Relaxed structures: Pm-3m SrTl(110) on P63/mmc AuSn(10-11)

5 cells of SrTl(110) on 4 of AuSn(10-11), with [1-1-1] along [2-1-1-3]; the film is strained by +2.6% and −1.1% in the plane and −0.6% along its normal. The learned potential PET-MAD placed the film on the substrate, for up to three pairs of terminations. DFT then relaxed up to 6 Å on each side of the interface, with the rest of the substrate held and the rest of the film rigid, and the same atoms of each slab alone.

The interface (32 Au, 32 Sn, 25 Sr and 25 Tl atoms), relaxed in r2SCAN+rVV10:
114
Lattice="2.1671 6.7296 0 -15.17 6.7296 0 0 0 38.4" pbc="T T F"
Sn -2.164 1.294 7.047
Sn -12.999 8.024 7.047
Sn -8.665 8.024 7.047
Sn -4.331 8.024 7.047
Au -4.325 3.176 7.355
Au 0.009 3.176 7.355
Sn -10.826 4.809 7.425
Sn -6.492 4.809 7.425
Sn -2.158 4.809 7.425
Au -10.827 9.905 7.355
Au -6.492 9.905 7.355
Sn -12.993 11.538 7.425
Au 0.001 0.571 8.772
Au -10.835 7.3 8.772
Au -6.501 7.3 8.772
Au -2.167 7.3 8.772
Sn -4.332 3.061 10.153
Sn 0.003 3.061 10.153
Sn -10.833 9.79 10.153
Sn -6.499 9.79 10.153
Au -10.834 4.897 10.336
Au -6.5 4.897 10.336
Au -2.166 4.897 10.336
Au -13.001 11.627 10.336
Sn -13.001 6.765 10.546
Sn -8.666 6.765 10.546
Sn -4.332 6.765 10.546
Sn 0.002 6.765 10.546
Au -2.167 2.542 11.92
Au -13.003 9.272 11.92
Au -8.669 9.272 11.92
Au -4.334 9.272 11.92
Sn -10.847 5.078 13.224
Sn -6.483 5.095 13.219
Sn -2.158 5.083 13.207
Sn -13.036 11.805 13.192
Au -13.014 6.931 13.417
Au 0.016 6.928 13.421
Au -8.687 6.945 13.491
Au -4.307 6.944 13.463
Sn -10.841 8.75 13.742
Sn -4.297 2.027 13.788
Sn 0.013 2.044 13.757
Sn -6.494 8.728 13.778
Au -10.904 11.283 14.944
Au -8.61 4.549 14.964
Au -4.284 4.586 15.008
Au 0.007 4.582 15.013
Sn -12.995 7.176 16.208
Sn -0.026 7.184 16.213
Sn -4.276 7.279 16.283
Sn -8.793 7.211 16.355
Sn -8.662 10.802 16.607
Au 0.028 2.324 16.704
Au -10.851 8.997 16.746
Au -4.193 2.334 16.787
Sn -6.425 3.936 16.765
Au -6.524 9.062 16.831
Sn -2.074 4.083 16.924
Sn -12.954 10.754 16.885
Au -6.513 6.433 17.698
Au -13.005 13.274 17.793
Au -10.988 6.388 17.985
Au -2.196 6.548 18.027
Sr -8.451 4.718 19.435
Sr -2.206 1.334 19.593
Sr -4.424 5.218 19.61
Sr -13.503 8.517 19.576
Tl -3.539 8.724 19.61
Sr -9.979 10.222 19.64
Tl -1.035 4.588 20.003
Tl -6.963 8.071 19.954
Tl -12.998 11.991 20.225
Tl -10.762 6.836 20.648
Tl -2.122 6.691 22.446
Tl -6.205 5.396 22.629
Tl -0.521 1.138 22.68
Sr -4.941 8.777 22.663
Tl -11.8 9.172 22.707
Tl -7.718 11.079 22.663
Sr -3.286 3.341 22.835
Sr 0.544 4.471 22.865
Sr -12.961 5.835 22.861
Sr -8.704 7.693 22.854
Tl -5.247 2.655 25.599
Tl -1.346 4.001 25.599
Sr -8.065 4.674 25.599
Sr -4.164 6.02 25.599
Tl -10.882 6.693 25.599
Sr -0.263 7.366 25.599
Tl -6.981 8.039 25.599
Sr -13.699 8.712 25.599
Sr -9.798 10.058 25.599
Tl -12.615 12.077 25.599
Sr -3.294 3.327 28.379
Sr 0.607 4.673 28.379
Sr -12.83 6.019 28.379
Sr -8.929 7.365 28.379
Sr -5.028 8.711 28.379
Tl -0.474 1.307 28.594
Tl -6.109 5.345 28.594
Tl -2.208 6.691 28.594
Tl -11.743 9.383 28.594
Tl -7.842 10.729 28.594
Tl -5.251 2.668 31.127
Tl -1.35 4.014 31.127
Tl -10.886 6.706 31.127
Tl -6.985 8.052 31.127
Tl -12.619 12.089 31.127
Sr -8.068 4.682 31.395
Sr -4.167 6.028 31.395
Sr -0.266 7.374 31.395
Sr -13.702 8.72 31.395
Sr -9.801 10.066 31.395

The strained slab of Pm-3m SrTl(110) alone (25 Sr and 25 Tl atoms), relaxed in r2SCAN+rVV10:
50
Lattice="2.1671 6.7296 0 -15.17 6.7296 0 0 0 25.6" pbc="T T F"
Sr -8.076 4.661 7.018
Sr -4.175 6.007 7.018
Sr -0.274 7.353 7.018
Sr -13.71 8.699 7.018
Sr -9.809 10.045 7.018
Tl -5.258 2.644 7.215
Tl -1.358 3.99 7.215
Tl -10.893 6.682 7.215
Tl -6.992 8.028 7.215
Tl -12.627 12.066 7.215
Tl -0.486 1.284 9.8
Tl -6.12 5.322 9.8
Tl -2.22 6.668 9.8
Tl -11.755 9.36 9.8
Tl -7.854 10.706 9.8
Sr -3.303 3.306 10.01
Sr 0.597 4.652 10.01
Sr -12.839 5.998 10.01
Sr -8.938 7.344 10.01
Sr -5.037 8.69 10.01
Tl -5.257 2.636 12.794
Tl -1.356 3.982 12.794
Sr -8.074 4.655 12.794
Sr -4.173 6.001 12.794
Tl -10.891 6.674 12.794
Sr -0.272 7.347 12.794
Tl -6.99 8.02 12.794
Sr -13.709 8.693 12.794
Sr -9.808 10.039 12.794
Tl -12.625 12.057 12.794
Sr -3.304 3.308 15.574
Sr 0.597 4.654 15.574
Sr -12.839 6 15.574
Sr -8.938 7.346 15.574
Sr -5.038 8.691 15.574
Tl -0.484 1.288 15.789
Tl -6.118 5.325 15.789
Tl -2.217 6.671 15.789
Tl -11.753 9.363 15.789
Tl -7.852 10.709 15.789
Tl -5.26 2.648 18.322
Tl -1.359 3.994 18.322
Tl -10.895 6.686 18.322
Tl -6.994 8.032 18.322
Tl -12.629 12.07 18.322
Sr -8.077 4.663 18.59
Sr -4.176 6.009 18.59
Sr -0.275 7.354 18.59
Sr -13.712 8.7 18.59
Sr -9.811 10.046 18.59

The interface (32 Au, 32 Sn, 25 Sr and 25 Tl atoms), relaxed in r2SCAN+rVV10:
114
Lattice="2.1671 6.7296 0 -15.17 6.7296 0 0 0 38.4" pbc="T T F"
Au -8.671 5.425 6.906
Au -4.337 5.425 6.906
Au -0.002 5.425 6.906
Au -10.838 12.155 6.906
Sn -2.167 1.193 7.7
Sn -13.003 7.922 7.7
Sn -8.669 7.922 7.7
Sn -4.335 7.922 7.7
Au -4.334 2.871 8.014
Au 0 2.871 8.014
Au -10.835 9.601 8.014
Au -6.501 9.601 8.014
Sn -6.503 4.655 8.35
Sn -2.168 4.655 8.35
Sn -13.004 11.385 8.35
Sn -8.67 11.385 8.35
Au -0.004 0.54 9.603
Au -10.84 7.27 9.603
Au -6.505 7.27 9.603
Au -2.171 7.27 9.603
Sn -4.333 3.048 10.93
Sn 0.001 3.048 10.93
Sn -10.835 9.777 10.93
Sn -6.5 9.777 10.93
Au -10.835 4.888 11.148
Au -6.501 4.888 11.148
Au -2.167 4.888 11.148
Au -13.003 11.618 11.148
Sn -13.004 6.747 11.381
Sn -8.67 6.747 11.381
Sn -4.335 6.747 11.381
Sn -0.001 6.747 11.381
Au -2.167 2.542 12.704
Au -13.003 9.272 12.704
Au -8.669 9.272 12.704
Au -4.334 9.272 12.704
Sn -10.83 5.084 14.012
Sn -2.152 5.098 14.028
Sn -12.991 11.806 14.008
Sn -6.514 5.11 14.054
Au 0.026 6.931 14.232
Au -13.004 6.929 14.272
Au -4.294 6.999 14.342
Au -8.651 6.948 14.355
Sn -4.299 2.08 14.544
Sn 0.012 2.055 14.541
Sn -10.835 8.732 14.455
Sn -6.499 8.763 14.517
Au -8.709 4.521 15.847
Au -4.31 4.642 15.816
Au 0.075 4.597 15.846
Au -10.829 11.209 15.756
Sn -0.059 7.297 16.982
Sn -13.131 6.973 17.058
Sn -8.942 6.963 17.258
Sn -4.44 7.195 17.294
Au -11.034 8.747 17.312
Au -0.015 2.111 17.435
Au -4.394 2.179 17.435
Sn -6.459 4.123 17.441
Au -6.72 8.753 17.357
Sn -2.111 4.064 17.47
Sn -12.97 10.717 17.638
Sn -8.74 10.721 17.551
Tl -6.766 6.929 19.682
Sr -0.221 5.756 19.859
Sr -4.233 4.742 19.96
Tl -1.643 2.477 20.13
Sr -8.286 3.717 20.067
Sr -13.665 7.884 20.101
Sr -9.76 8.716 20.137
Tl -11.228 5.474 20.212
Tl -3.016 8.126 20.17
Tl -12.288 11.147 20.493
Tl -2.242 5.458 22.831
Tl 1.65 6.831 22.793
Sr -5.107 7.524 22.849
Tl -6.138 4.109 22.935
Tl -7.894 9.625 22.903
Sr -3.322 2.071 22.961
Sr 0.56 3.509 23.029
Sr -8.929 6.238 22.973
Tl -11.724 8.397 22.995
Sr -10.6 11.731 23.102
Tl -1.356 2.857 25.775
Sr -4.173 4.876 25.775
Tl -10.891 5.549 25.775
Sr -0.272 6.222 25.775
Tl -6.99 6.895 25.775
Sr -13.708 7.568 25.775
Tl -3.089 8.241 25.775
Sr -9.808 8.914 25.775
Sr -5.907 10.26 25.775
Tl -12.625 10.933 25.775
Sr -3.304 2.183 28.555
Sr 0.597 3.529 28.555
Sr -8.938 6.221 28.555
Sr -5.037 7.567 28.555
Sr -10.672 11.605 28.555
Tl -6.118 4.201 28.771
Tl -2.217 5.547 28.771
Tl 1.684 6.893 28.771
Tl -11.753 8.238 28.771
Tl -7.852 9.584 28.771
Tl -1.359 2.87 31.304
Tl -10.895 5.561 31.304
Tl -6.994 6.907 31.304
Tl -3.093 8.253 31.304
Tl -12.629 10.945 31.304
Sr -4.176 4.884 31.571
Sr -0.275 6.23 31.571
Sr -13.711 7.576 31.571
Sr -9.81 8.922 31.571
Sr -5.91 10.268 31.571
